Relaxed surfaces of Be2SeTe (P-4m2)

Miller indices refer to the conventional cell with roughly a = 3.8 Å, c = 5.3 Å. A slab's termination, or an adsorbate's site, needn't be the most stable one. Unless it was free, the lattice is the bulk crystal's, which may come from another functional.

A (112) slab (14 Be, 7 Se and 7 Te atoms), relaxed in r2SCAN+rVV10:
28
Lattice="5.3182 0 0 0 7.5109 0 0 0 25.685" pbc="T T F"
Te 2.718 1.919 6.771
Se 2.677 5.548 7.05
Be 1.732 7.418 7.466
Be 1.537 3.796 7.562
Be 3.869 1.95 8.945
Be 3.93 5.528 8.897
Te 5.26 0.002 8.978
Se 5.248 3.721 9.028
Se 2.604 1.856 10.876
Be 1.269 3.654 10.862
Te 2.614 5.624 10.931
Be 1.244 0.067 11.005
Be 3.91 1.775 12.736
Te 5.259 3.735 12.842
Se 5.256 7.49 12.842
Be 3.91 5.695 12.949
Be 1.244 7.403 14.68
Te 2.614 1.846 14.754
Be 1.269 3.816 14.823
Se 2.604 5.614 14.809
Se 5.248 3.749 16.657
Be 3.869 5.52 16.74
Te 5.26 7.468 16.707
Be 3.93 1.942 16.788
Be 1.537 3.674 18.123
Be 1.732 0.052 18.219
Se 2.677 1.922 18.635
Te 2.718 5.551 18.914

A (100) slab (8 Be, 4 Se and 4 Te atoms), relaxed in r2SCAN+rVV10 with the first 8 atoms held:
16
Lattice="3.7606 0 0 0 5.3038 0 0 0 27.422" pbc="T T F"
Se 0 0 10.891
Be 1.88 1.214 10.891
Te 1.88 2.652 12.771
Be 0 4.09 12.771
Se 0 0 14.651
Be 1.88 1.214 14.651
Te 1.88 2.652 16.531
Be 0 4.09 16.531
Se 0 5.187 6.98
Be 1.88 0.874 7.401
Te 1.88 2.651 8.937
Be 0 4.111 8.942
Se 0 0.016 18.416
Be 1.88 1.269 18.555
Be 0 3.711 19.86
Te 1.88 2.57 20.628

A (112) slab (20 Be, 10 Se and 10 Te atoms), relaxed in r2SCAN+rVV10 with the first 16 atoms held:
40
Lattice="5.3182 0 0 0 7.5109 0 0 0 31.3181" pbc="T T F"
Be 3.989 1.778 12.763
Te 0 3.735 12.842
Se 0 7.49 12.842
Be 3.989 5.692 12.922
Be 1.33 7.406 14.641
Te 2.659 1.852 14.72
Se 2.659 5.608 14.72
Be 1.33 3.809 14.8
Be 3.989 5.523 16.519
Se 0 3.725 16.598
Te 0 7.48 16.598
Be 3.989 1.926 16.677
Be 1.33 3.641 18.396
Se 2.659 1.842 18.476
Te 2.659 5.597 18.476
Be 1.33 0.043 18.555
Te 2.791 1.917 6.767
Se 2.746 5.546 7.032
Be 1.806 7.417 7.462
Be 1.611 3.794 7.556
Be 3.938 1.95 8.946
Be 3.999 5.527 8.878
Te 0.012 0.002 8.971
Se 0.002 3.721 9.022
Se 2.678 1.855 10.883
Be 1.339 3.651 10.86
Te 2.684 5.624 10.911
Be 1.313 0.069 10.999
Be 3.972 1.752 20.319
Te 0.024 3.709 20.407
Se 0.019 7.477 20.435
Be 3.998 5.681 20.458
Te 2.671 1.819 22.347
Se 2.661 5.612 22.296
Be 1.34 3.805 22.44
Be 1.279 7.383 22.373
Be 4.27 5.538 23.762
Be 4.465 1.916 23.856
Se 0.087 3.786 24.286
Te 0.132 7.415 24.552
